Relaxed surfaces of SrAl2Si4S12 (P4/mcc)

Miller indices refer to the conventional cell with roughly a = 7.6 Å, c = 17.0 Å. A slab's termination, or an adsorbate's site, needn't be the most stable one. Unless it was free, the lattice is the bulk crystal's, which may come from another functional.

A (313) slab (20 Al, 120 S, 40 Si and 10 Sr atoms), relaxed in r2SCAN+rVV10 with the first 75 atoms held:
190
Lattice="18.5782 0 0 -3.0107 23.4578 0 0 0 27.1779" pbc="T T F"
S 12.073 6.864 11.521
S -1.21 14.542 11.538
S 6.272 2.907 11.57
S -1.768 18.566 11.637
S 11.485 10.711 11.745
Si 11.278 0.255 11.8
Si 4.547 4.16 11.784
Al 16.449 8.072 11.792
Si 9.773 11.984 11.8
Si 3.041 15.889 11.784
Sr 5.654 19.801 11.792
Al 14.943 19.801 11.792
S 9.585 1.564 11.919
S 14.614 9.363 11.852
S 14.056 13.232 11.998
S 1.279 17.076 11.984
S 9.027 5.434 12.065
S 0.691 21.162 12.135
S 2.834 3.134 12.54
S 13.076 18.863 12.61
S 2.246 7.22 12.691
S 8.047 11.064 12.677
S 7.489 14.934 12.823
S 12.518 22.732 12.756
Si 13.836 0.584 12.875
Al 7.16 4.496 12.883
Sr 16.449 4.496 12.883
Si 0.484 8.408 12.891
Si 12.33 12.312 12.875
S 10.618 13.586 12.93
Al 5.654 16.224 12.883
Si -1.022 20.136 12.891
S 5.292 5.731 13.038
S 4.734 9.755 13.137
S 15.831 21.39 13.105
S 18.283 1.956 13.204
S 10.03 17.433 13.154
S 17.369 7.388 13.721
S 3.82 15.187 13.654
S 9.062 23.168 13.704
S 16.811 11.413 13.82
S 3.262 19.212 13.753
S 11.485 3.558 13.928
Al 16.449 0.919 13.975
S 14.614 2.21 14.035
Si 9.773 4.831 13.982
Si 3.041 8.736 13.967
Sr 5.654 12.648 13.975
Al 14.943 12.648 13.975
Si 8.267 16.56 13.982
Si 1.536 20.465 13.967
S 6.574 17.869 14.102
S 14.056 6.079 14.181
S 1.279 9.923 14.167
S 6.016 21.738 14.248
S 0.691 14.009 14.318
S -0.177 19.439 14.723
S 13.076 11.71 14.793
S 2.246 0.067 14.874
S 8.047 3.911 14.86
S 12.518 15.579 14.939
S 7.489 7.78 15.006
Si 0.484 1.254 15.074
Si 12.33 5.159 15.058
S 10.618 6.432 15.113
Al 5.654 9.071 15.066
Si -1.022 12.983 15.074
Si 10.825 16.888 15.058
Al 4.149 20.8 15.066
Sr 13.438 20.8 15.066
S 2.282 22.035 15.221
S 4.734 2.602 15.319
S 10.03 10.28 15.336
S 15.831 14.236 15.288
S 15.273 18.261 15.387
S 9.092 19.785 7.675
S 3.59 12.125 7.922
S 15.526 13.447 8.439
S 11.96 14.215 8.405
S 10.653 5.601 8.518
S 2.302 21.242 8.519
S 0.019 12.018 8.565
S 6.951 5.633 8.749
Al 7.205 19.413 8.741
S -1.334 21.652 8.657
S 7.677 0.551 8.761
Al 8.726 6.731 8.806
S 13.076 8.257 8.771
Si 13.809 14.632 8.782
S -0.305 16.288 8.824
Sr -2.084 18.781 8.771
S 5.215 20.015 8.87
Si 1.909 11.644 9.04
Si 0.538 22.238 8.97
S 1.277 2.227 9.449
S 6.109 10.034 9.423
S 9.602 8.605 9.526
S 11.499 17.826 9.537
Si 11.32 7.348 9.582
Al 16.482 15.142 9.572
S 14.63 16.435 9.571
Si 9.814 19.147 9.567
Sr 8.601 3.52 9.706
Si 4.558 11.375 9.742
Si 3.083 22.933 9.657
S 4.214 0.565 9.798
S 14.097 20.302 9.77
S 3.74 4.823 9.926
S 9.087 12.526 9.88
Al 17.96 3.136 10.115
S 15.545 6.447 10.543
S 2.222 14.408 10.461
S 8.082 18.268 10.462
S 15.987 2.689 10.564
S 2.719 10.608 10.644
Al 7.23 11.588 10.627
S 7.476 22.096 10.641
Si 2.012 3.81 10.669
Si 13.843 7.719 10.693
Si 0.468 15.574 10.717
Si 12.336 19.415 10.674
S 10.688 20.741 10.711
Al 5.65 23.366 10.711
Sr 16.557 11.611 10.823
S 0.29 5.048 10.89
S 5.397 12.959 10.867
S 4.707 16.905 10.948
S 13.026 1.126 10.962
S -0.281 9.099 11.012
S 3.805 22.395 11.572
S 3.811 8.042 15.844
S 17.4 0.238 15.91
S 9.064 16.03 15.892
S 16.702 4.172 16.014
S 3.284 12.08 15.984
Si 3.054 1.566 16.143
Sr 5.539 5.523 16.052
Al 14.871 5.547 16.231
S 0.802 6.527 16.218
Si 8.281 9.41 16.163
Si 1.544 13.33 16.177
Al 13.429 17.221 16.207
S 11.597 18.502 16.219
S 8.399 19.853 16.15
Si 6.756 21.182 16.188
S 6.567 10.699 16.305
S 1.306 2.732 16.406
S 5.908 14.688 16.364
S 11.002 22.328 16.406
S -0.18 12.278 16.895
S 13.011 4.607 16.975
Si 17.54 5.761 17.127
S -0.695 16.597 17.105
S 4.993 20.29 17.084
S 12.542 8.455 17.177
Si 10.827 9.708 17.249
Sr 13.379 13.623 17.239
S 7.474 0.702 17.284
Al 5.623 1.996 17.285
Si 16.001 17.685 17.282
Si 9.278 21.445 17.3
S 7.588 22.765 17.33
S 15.99 7.105 17.437
Al 4.108 13.691 17.352
S 2.218 14.854 17.472
Si 1.614 5.501 17.825
Al 13.453 10.311 17.934
S 8.587 12.892 17.902
S 3.834 0.852 18.035
S 15.182 11.472 17.962
Si -0.023 18.366 17.955
S 13.874 20.597 17.996
Si 8.297 2.502 18.08
S 9.051 8.819 18.06
Al 11.881 21.183 18.128
Sr 2.592 21.813 18.095
Si 6.766 14.048 18.2
S 14.424 16.597 18.153
S 1.856 18.952 18.236
S 3.507 5.131 18.299
S 6.58 3.69 18.42
S 11.522 11.367 18.4
S -1.777 19.363 18.432
S 10.145 2.92 18.453
Si 9.409 14.662 18.624
S 11.29 15.231 18.847
S -0.062 5.024 18.95
S 5.211 13.133 19.234
S 9.991 20.796 19.188
S 7.721 15.703 19.256

A (210) slab (16 Al, 96 S, 32 Si and 8 Sr atoms), relaxed in r2SCAN+rVV10 with the first 76 atoms held:
152
Lattice="17.0064 0 0 0 16.7232 0 0 0 30.3753" pbc="T T F"
S 8.503 5.188 12.124
S 2.747 5.093 12.245
S 14.259 5.093 12.245
S 8.503 1.079 12.545
S 2.747 1.201 12.641
S 14.259 1.201 12.641
Si 1.397 6.689 12.717
Al 4.252 6.689 12.717
Si 7.106 6.689 12.717
Si 9.9 6.689 12.717
Al 12.755 6.689 12.717
Si 15.609 6.689 12.717
S 2.747 12.178 12.793
S 14.259 12.178 12.793
S 8.503 12.3 12.888
S 2.747 8.286 13.189
S 14.259 8.286 13.189
S 8.503 8.19 13.31
S 5.756 10.146 13.809
S 11.25 10.146 13.809
S 0 10.15 13.963
S 5.756 6.109 14.277
S 11.25 6.109 14.277
S 0 6.263 14.274
Sr 4.252 3.345 14.389
Sr 12.755 3.345 14.389
Si 1.397 11.706 14.389
Al 4.252 11.706 14.389
Si 7.106 11.706 14.389
Si 9.9 11.706 14.389
Al 12.755 11.706 14.389
Si 15.609 11.706 14.389
S 0 0.426 14.505
S 5.756 0.581 14.501
S 11.25 0.581 14.501
S 0 13.263 14.815
S 5.756 13.267 14.97
S 11.25 13.267 14.97
S 8.503 15.222 15.468
S 2.747 15.126 15.59
S 14.259 15.126 15.59
S 8.503 11.113 15.89
S 2.747 11.234 15.986
S 14.259 11.234 15.986
Si 1.397 0 16.062
Al 4.252 0 16.062
Si 7.106 0 16.062
Si 9.9 0 16.062
Al 12.755 0 16.062
Si 15.609 0 16.062
S 2.747 5.489 16.137
S 14.259 5.489 16.137
S 8.503 5.61 16.233
S 2.747 1.597 16.533
S 14.259 1.597 16.533
S 8.503 1.501 16.655
S 5.756 3.457 17.153
S 11.25 3.457 17.153
S 0 3.46 17.308
S 5.756 16.143 17.622
S 11.25 16.143 17.622
S 0 16.297 17.618
Si 1.397 5.017 17.734
Al 4.252 5.017 17.734
Si 7.106 5.017 17.734
Si 9.9 5.017 17.734
Al 12.755 5.017 17.734
Si 15.609 5.017 17.734
Sr 4.252 13.379 17.734
Sr 12.755 13.379 17.734
S 0 10.46 17.85
S 5.756 10.615 17.846
S 11.25 10.615 17.846
S 0 6.574 18.16
S 5.756 6.577 18.315
S 11.25 6.577 18.315
S 5.649 13.791 7.637
S 11.358 13.791 7.637
S 0 13.252 7.667
Sr 4.182 16.33 8.222
Sr 12.824 16.33 8.222
S 8.503 11.723 8.419
S 2.844 11.318 8.782
S 14.162 11.318 8.782
Si 7.119 13.201 9.132
Si 9.888 13.201 9.132
Si 1.378 12.815 9.268
Si 15.628 12.815 9.268
Al 4.247 13.005 9.251
Al 12.759 13.005 9.251
S 2.747 1.887 9.378
S 14.26 1.887 9.378
S 8.503 2.085 9.456
S 8.503 14.736 9.683
S 2.643 14.492 9.796
S 14.363 14.492 9.796
S 5.771 16.716 10.568
S 11.235 16.716 10.568
S 5.855 12.556 10.722
S 11.151 12.556 10.722
S 0 16.677 10.681
S 0 12.293 10.803
Si 1.388 1.54 11.049
Si 15.619 1.54 11.049
Si 7.121 1.624 11.034
Si 9.886 1.624 11.034
Al 4.256 1.612 11.076
Al 12.751 1.612 11.076
S 0 7.119 11.135
S 5.752 7.298 11.125
S 11.254 7.298 11.125
S 0 3.138 11.29
Sr 4.256 9.979 11.329
Sr 12.751 9.979 11.329
S 5.763 3.212 11.431
S 11.244 3.212 11.431
S 8.503 8.626 18.852
S 2.73 8.463 18.993
S 14.277 8.463 18.993
S 8.503 4.358 19.201
S 2.722 4.49 19.262
S 14.284 4.49 19.262
S 2.82 15.603 19.339
S 14.187 15.603 19.339
Si 1.42 10.062 19.407
Si 15.587 10.062 19.407
S 8.503 15.527 19.4
Al 4.274 9.993 19.484
Al 12.732 9.993 19.484
Si 7.106 10.13 19.453
Si 9.9 10.13 19.453
S 2.775 11.671 19.826
S 14.232 11.671 19.826
S 8.503 11.688 19.88
S 0 13.608 20.393
S 5.686 13.54 20.456
S 11.32 13.54 20.456
Si 1.404 15.143 20.904
Si 15.603 15.143 20.904
S 5.827 9.585 21.018
S 11.179 9.585 21.018
S 0 9.716 20.968
Si 7.088 15.084 20.956
Si 9.918 15.084 20.956
Al 4.253 15.196 21.081
Al 12.753 15.196 21.081
S 0 0.005 21.221
S 5.851 16.69 21.515
S 11.155 16.69 21.515
S 8.503 14.488 22.445
S 2.645 14.748 22.549
S 14.362 14.748 22.549

A (210) slab (16 Al, 96 S, 32 Si and 8 Sr atoms), relaxed in r2SCAN+rVV10 with the first 76 atoms held:
152
Lattice="17.0064 0 0 0 16.7232 0 0 0 30.3753" pbc="T T F"
S 8.503 5.188 12.124
S 2.747 5.093 12.245
S 14.259 5.093 12.245
S 8.503 1.079 12.545
S 2.747 1.201 12.641
S 14.259 1.201 12.641
Si 1.397 6.689 12.717
Al 4.252 6.689 12.717
Si 7.106 6.689 12.717
Si 9.9 6.689 12.717
Al 12.755 6.689 12.717
Si 15.609 6.689 12.717
S 2.747 12.178 12.793
S 14.259 12.178 12.793
S 8.503 12.3 12.888
S 2.747 8.286 13.189
S 14.259 8.286 13.189
S 8.503 8.19 13.31
S 5.756 10.146 13.809
S 11.25 10.146 13.809
S 0 10.15 13.963
S 5.756 6.109 14.277
S 11.25 6.109 14.277
S 0 6.263 14.274
Sr 4.252 3.345 14.389
Sr 12.755 3.345 14.389
Si 1.397 11.706 14.389
Al 4.252 11.706 14.389
Si 7.106 11.706 14.389
Si 9.9 11.706 14.389
Al 12.755 11.706 14.389
Si 15.609 11.706 14.389
S 0 0.426 14.505
S 5.756 0.581 14.501
S 11.25 0.581 14.501
S 0 13.263 14.815
S 5.756 13.267 14.97
S 11.25 13.267 14.97
S 8.503 15.222 15.468
S 2.747 15.126 15.59
S 14.259 15.126 15.59
S 8.503 11.113 15.89
S 2.747 11.234 15.986
S 14.259 11.234 15.986
Si 1.397 0 16.062
Al 4.252 0 16.062
Si 7.106 0 16.062
Si 9.9 0 16.062
Al 12.755 0 16.062
Si 15.609 0 16.062
S 2.747 5.489 16.137
S 14.259 5.489 16.137
S 8.503 5.61 16.233
S 2.747 1.597 16.533
S 14.259 1.597 16.533
S 8.503 1.501 16.655
S 5.756 3.457 17.153
S 11.25 3.457 17.153
S 0 3.46 17.308
S 5.756 16.143 17.622
S 11.25 16.143 17.622
S 0 16.297 17.618
Si 1.397 5.017 17.734
Al 4.252 5.017 17.734
Si 7.106 5.017 17.734
Si 9.9 5.017 17.734
Al 12.755 5.017 17.734
Si 15.609 5.017 17.734
Sr 4.252 13.379 17.734
Sr 12.755 13.379 17.734
S 0 10.46 17.85
S 5.756 10.615 17.846
S 11.25 10.615 17.846
S 0 6.574 18.16
S 5.756 6.577 18.315
S 11.25 6.577 18.315
S 0 13.192 7.671
S 5.686 13.796 7.67
S 11.321 13.796 7.67
Sr 4.213 16.408 8.134
Sr 12.794 16.408 8.134
S 8.503 11.744 8.507
S 2.852 11.337 8.813
S 14.154 11.337 8.813
Si 7.113 13.217 9.194
Si 9.894 13.217 9.194
Si 1.387 12.839 9.27
Si 15.619 12.839 9.27
Al 4.251 13.042 9.267
Al 12.756 13.042 9.267
S 2.742 1.908 9.379
S 14.264 1.908 9.379
S 8.503 2.101 9.462
S 2.633 14.542 9.721
S 14.374 14.542 9.721
S 8.503 14.741 9.74
S 5.77 0.009 10.538
S 11.237 0.009 10.538
S 0 16.687 10.684
S 0 12.385 10.813
S 5.83 12.599 10.776
S 11.177 12.599 10.776
Si 1.389 1.55 11.049
Si 7.12 1.631 11.034
Si 9.886 1.631 11.034
Si 15.618 1.55 11.049
Al 4.251 1.615 11.068
Al 12.756 1.615 11.068
S 0 7.122 11.136
S 5.752 7.301 11.126
S 11.254 7.301 11.126
S 0 3.146 11.299
Sr 4.258 9.977 11.331
Sr 12.748 9.977 11.331
S 5.758 3.213 11.446
S 11.248 3.213 11.446
S 8.503 8.627 18.854
S 2.73 8.462 18.994
S 14.276 8.462 18.994
S 8.503 4.36 19.203
S 2.722 4.492 19.264
S 14.284 4.492 19.264
S 2.819 15.602 19.345
S 14.187 15.602 19.345
Si 1.419 10.061 19.407
Si 15.587 10.061 19.407
S 8.503 15.527 19.406
Al 4.274 9.993 19.484
Al 12.732 9.993 19.484
Si 7.106 10.131 19.452
Si 9.9 10.131 19.452
S 2.774 11.671 19.827
S 14.232 11.671 19.827
S 8.503 11.69 19.878
S 0 13.607 20.398
S 5.686 13.539 20.461
S 11.32 13.539 20.461
Si 1.404 15.142 20.909
Si 15.602 15.142 20.909
S 5.828 9.587 21.019
S 11.178 9.587 21.019
S 0 9.716 20.969
Si 7.088 15.083 20.961
Si 9.919 15.083 20.961
Al 4.253 15.195 21.086
Al 12.754 15.195 21.086
S 0 0.004 21.227
S 5.851 16.688 21.523
S 11.155 16.688 21.523
S 8.503 14.485 22.45
S 2.644 14.747 22.555
S 14.363 14.747 22.555

A (102) slab (8 Al, 48 S, 16 Si and 4 Sr atoms), relaxed in r2SCAN+rVV10 with the first 26 atoms held:
76
Lattice="7.4788 0 0 0 22.6484 0 0 0 25.8088" pbc="T T F"
S 2.522 0.133 10.728
S 4.957 11.457 10.728
S 1.202 3.204 11.396
S 6.277 14.528 11.396
Si 0 4.964 11.51
S 1.136 6.782 11.488
Si 0 16.288 11.51
S 6.343 18.106 11.488
S 2.522 9.957 12.434
S 4.957 21.281 12.434
Si 3.739 0.397 12.473
S 4.816 2.239 12.493
Si 3.739 11.721 12.473
S 2.662 13.564 12.493
S 6.343 5.174 13.316
S 1.136 16.498 13.316
Al 0 7.108 13.395
Al 0 18.432 13.395
S 6.343 9.041 13.475
S 1.136 20.366 13.475
S 2.662 0.652 14.298
Si 3.739 2.495 14.318
S 4.816 11.976 14.298
Si 3.739 13.819 14.318
S 2.522 4.259 14.357
S 4.957 15.583 14.357
S 6.324 9.993 7.783
S 1.155 21.317 7.783
S 1.19 2.722 7.857
S 3.277 5.702 7.905
S 6.289 14.046 7.857
S 4.202 17.026 7.905
Al 0.538 0.636 8.098
Al 6.941 11.96 8.098
S 2.539 9.16 8.716
S 4.94 20.484 8.716
Si 3.573 7.33 8.911
Si 3.906 18.654 8.911
S 6.413 1.052 9.644
Si 0.029 2.892 9.613
S 1.066 12.376 9.644
Si 7.45 14.216 9.613
S 6.281 4.644 9.787
S 1.198 15.968 9.787
Sr 7.446 9.49 10.378
Sr 0.033 20.814 10.378
S 4.87 7.644 10.566
Al 3.744 9.596 10.552
S 2.609 18.969 10.566
Al 3.735 20.92 10.552
Si 7.441 9.242 15.261
S 1.125 11.079 15.31
Si 0.037 20.566 15.261
S 6.354 22.404 15.31
S 1.078 7.443 15.38
S 6.401 18.767 15.38
Sr 7.451 4.423 16.005
Sr 0.027 15.748 16.005
S 4.895 2.73 16.123
S 2.584 14.054 16.123
Al 3.667 4.595 16.253
Al 3.812 15.919 16.253
S 4.896 6.477 16.471
S 2.583 17.802 16.471
Si 0.397 0.227 16.649
Si 7.082 11.551 16.649
S 6.171 9.706 16.96
S 1.308 21.03 16.96
S 0.898 1.946 17.493
S 6.581 13.27 17.493
Si 3.342 6.901 17.845
Si 4.137 18.225 17.845
S 2.32 5.055 18.014
S 5.158 16.379 18.014
S 2.972 8.56 18.778
S 4.507 19.884 18.778

A (212) slab (16 Al, 96 S, 32 Si and 8 Sr atoms), relaxed in r2SCAN+rVV10 with the first 89 atoms held:
152
Lattice="16.7232 0 0 3.3446 18.2747 0 0 0 31.3313" pbc="T T F"
S 16.607 5.053 12.199
Si 15.051 3.597 12.314
S 14.579 8.038 12.283
S 6.801 11.266 12.268
Si 8.362 12.734 12.314
S 8.833 8.093 12.423
S 2.764 11.437 12.704
Si 3.345 6.809 12.847
S 4.941 8.238 12.792
S 11.878 14.429 12.806
Si 13.379 15.947 12.847
S 13.959 11.519 12.912
S 7.768 14.584 13.199
S 9.922 11.691 13.348
Sr 6.689 0.941 13.359
Al 15.051 0.941 13.359
Al 8.362 10.078 13.359
Sr 16.723 10.078 13.359
S 16.835 17.603 13.369
S 18.989 14.709 13.518
S 12.798 17.774 13.805
S 1.748 2.78 13.925
Si 3.345 4.209 13.87
Si 13.379 13.347 13.87
S 14.879 14.864 13.911
S 7.27 17.856 14.013
S 14.579 2.925 14.294
S 8.833 2.981 14.434
Si 8.362 7.421 14.403
Si 18.396 16.559 14.403
S 19.956 18.028 14.45
S 6.805 5.966 14.519
S 4.941 3.126 14.803
S 2.919 6.079 14.807
Al 3.345 1.553 14.915
Al 13.379 10.69 14.915
S 13.804 6.164 15.023
S 11.782 9.117 15.026
S 9.918 6.277 15.311
Si 8.362 4.821 15.426
S 7.89 9.262 15.395
S 16.835 12.49 15.38
Si 18.396 13.959 15.426
S 2.144 9.318 15.536
S 12.798 12.661 15.816
S 14.975 9.463 15.905
S 5.188 15.654 15.919
Si 13.379 8.034 15.96
S 7.27 12.743 16.024
Si 6.689 17.171 15.96
S 17.802 15.808 16.311
S 6.801 0.552 16.482
Al 8.362 2.165 16.471
Sr 16.723 2.165 16.471
Sr 10.034 11.302 16.471
Al 18.396 11.302 16.471
S 3.233 12.915 16.461
S 12.3 15.934 16.631
S 2.764 0.724 16.918
S 11.782 4.004 17.038
Si 13.379 5.434 16.982
Si 6.689 14.571 16.982
S 8.19 16.088 17.023
S 13.959 0.806 17.126
S 7.89 4.149 17.406
S 2.144 4.205 17.547
Si 1.672 8.646 17.516
Si 11.706 17.783 17.516
S 9.922 0.977 17.562
S 16.839 7.19 17.631
S 14.975 4.35 17.916
S 12.953 7.303 17.92
Al 13.379 2.777 18.027
Al 6.689 11.914 18.027
S 7.115 7.388 18.135
S 5.093 10.342 18.139
S 3.229 7.502 18.424
Si 1.672 6.046 18.539
S 17.924 10.487 18.508
S 10.146 13.714 18.493
Si 11.706 15.183 18.539
S 12.178 10.542 18.648
S 6.109 13.886 18.929
S 8.286 10.687 19.017
S 15.222 16.878 19.031
Si 13.379 0.12 19.072
Si 6.689 9.258 19.072
S 17.304 13.968 19.137
S 11.113 17.032 19.424
S 3.74 15.276 7.619
S 17.669 18.209 7.669
Al 19.185 16.93 8.308
S 9.909 3.742 8.664
S 8.228 6.939 8.728
S 15.499 6.83 9.31
Si 9.031 5.365 9.624
S 18.536 13.086 9.639
Si 3.279 14.637 9.596
S 4.029 10.276 9.809
Al 15.609 8.735 10.403
S 16.649 10.531 10.423
S 9.083 13.534 10.438
Sr 16.72 18.025 10.356
Sr 6.612 8.786 10.497
S 19.358 16.47 10.509
S 8.238 1.438 10.743
Si 9.73 2.934 10.682
Si 3.328 12.104 10.748
S 4.822 13.645 10.7
S 13.938 16.634 10.878
S 9.553 17.071 11.091
S 15.488 1.761 11.3
Si 15.037 6.199 11.284
S 13.48 4.739 11.406
S 11.426 2.001 11.508
S 9.107 4.799 11.621
Si 8.881 15.283 11.576
Al 9.934 0.301 11.771
Al 3.302 9.479 11.789
S 3.821 4.937 11.908
S 1.781 7.857 11.865
S 5.253 17.128 19.533
S 16.785 1.91 19.563
S 13.22 14.181 19.599
Sr 10.028 3.334 19.703
Al 1.745 3.448 19.662
Al 11.714 12.535 19.675
Sr 3.277 12.558 19.667
S 12.819 1.937 20.029
Si 16.694 15.765 20.119
S 18.213 17.292 20.12
Si 7.256 6.848 20.167
Si 1.593 0.773 20.506
S 1.31 5.443 20.519
S 10.083 8.305 20.537
S 3.225 2.06 20.63
Si 11.59 9.847 20.596
S 12.069 5.353 20.741
S 7.843 5.179 21.028
S 6.376 8.526 21.069
Al 17.234 13.336 21.332
Si 4.28 16.495 21.269
S 13.104 8.684 21.571
S 11.104 11.618 21.609
Si 11.562 7.22 21.653
S 3.676 14.694 21.816
S 18.41 11.73 21.93
S 16.165 15.117 22.056
S 4.253 18.239 22.403
S 10.031 2.806 22.528
Al 10.945 4.675 22.597
S 10.932 6.635 23.592

A (112) slab (12 Al, 72 S, 24 Si and 6 Sr atoms), relaxed in r2SCAN+rVV10 with the first 54 atoms held:
114
Lattice="10.5767 0 0 0 20.0271 0 0 0 30.3639" pbc="T T F"
S 4.308 5.394 12.093
S 0.98 15.408 12.093
S 0.98 5.334 12.191
S 4.308 15.347 12.191
S 2.702 8.798 12.318
S 2.587 18.812 12.318
Al 2.644 6.642 12.937
Al 7.933 6.642 12.937
Al 2.644 16.655 12.937
Al 7.933 16.655 12.937
S 7.99 4.485 13.555
S 7.875 14.499 13.555
S 6.269 7.95 13.682
S 9.596 17.963 13.682
S 7.844 1.089 13.814
S 9.596 7.889 13.78
S 8.021 11.103 13.814
S 6.269 17.903 13.78
Si 2.644 9.066 14.444
Si 7.933 9.066 14.444
Si 2.644 19.079 14.444
Si 7.933 19.079 14.444
S 4.256 0.285 15.107
S 2.587 7.04 15.144
S 1.033 10.299 15.107
S 2.702 17.054 15.144
S 2.587 3.45 15.22
Sr 0 5.245 15.182
S 2.702 13.463 15.22
Sr 5.288 15.259 15.182
S 1.033 0.192 15.257
S 4.256 10.205 15.257
Si 2.644 1.425 15.92
Si 7.933 1.425 15.92
Si 2.644 11.438 15.92
Si 7.933 11.438 15.92
S 9.596 2.601 16.584
S 7.844 9.401 16.55
S 6.269 12.615 16.584
S 8.021 19.415 16.55
S 6.269 2.541 16.681
S 9.596 12.554 16.681
S 7.99 6.005 16.809
S 7.875 16.019 16.809
Al 2.644 3.849 17.427
Al 7.933 3.849 17.427
Al 2.644 13.862 17.427
Al 7.933 13.862 17.427
S 2.702 1.692 18.046
S 2.587 11.706 18.046
S 0.98 5.157 18.173
S 4.308 15.17 18.173
S 4.308 5.096 18.271
S 0.98 15.11 18.271
S 7.965 1.606 7.765
S 9.745 17.951 7.92
Al 8.605 19.619 8.409
S 1.377 0.434 9.068
S 3.952 10.388 9.142
S 2.478 3.885 9.347
S 2.839 13.831 9.361
Si 7.951 1.869 9.87
Si 2.078 1.968 10.091
Si 3.224 11.933 10.137
S 7.917 9.683 10.228
S 9.525 3.14 10.582
S 8.046 19.889 10.587
S 6.314 2.973 10.7
S 7.781 6.247 10.72
Si 7.885 11.61 10.664
S 7.966 16.187 10.69
Sr 0.017 18.22 10.715
S 6.297 12.953 10.773
Sr 5.348 8.285 10.908
S 9.516 12.884 10.87
Si 7.89 4.221 11.434
Si 2.643 4.237 11.473
Si 2.644 14.243 11.491
Si 7.92 14.252 11.472
S 2.602 2.175 12.102
S 2.671 12.166 12.131
S 2.631 8.291 18.275
S 2.561 18.316 18.314
Si 7.994 6.28 18.949
Si 2.649 6.227 18.951
Si 2.64 16.306 18.953
Si 7.892 16.276 18.959
S 7.977 4.275 19.631
S 7.936 14.241 19.621
S 9.507 17.486 19.602
S 6.406 7.52 19.664
S 9.621 7.454 19.668
S 6.279 17.413 19.712
S 7.818 0.623 19.797
S 8.095 10.677 19.806
Sr 0.001 12.544 19.844
Sr 5.308 2.676 20.117
Si 2.077 8.546 20.28
Si 8.035 8.655 20.481
Si 7.897 18.629 20.462
Si 2.572 18.659 20.451
S 2.452 6.64 21.055
S 2.683 16.593 21.052
S 0.884 19.737 21.141
S 4.194 19.855 21.134
S 2.69 3.304 21.241
S 1.399 10.125 21.25
Al 2.456 1.239 21.367
Al 7.451 0.835 22.026
Al 8.642 10.891 22.011
S 8.072 8.841 22.582
S 9.712 12.578 22.58
S 7.93 18.78 22.564
S 6.475 2.514 22.745
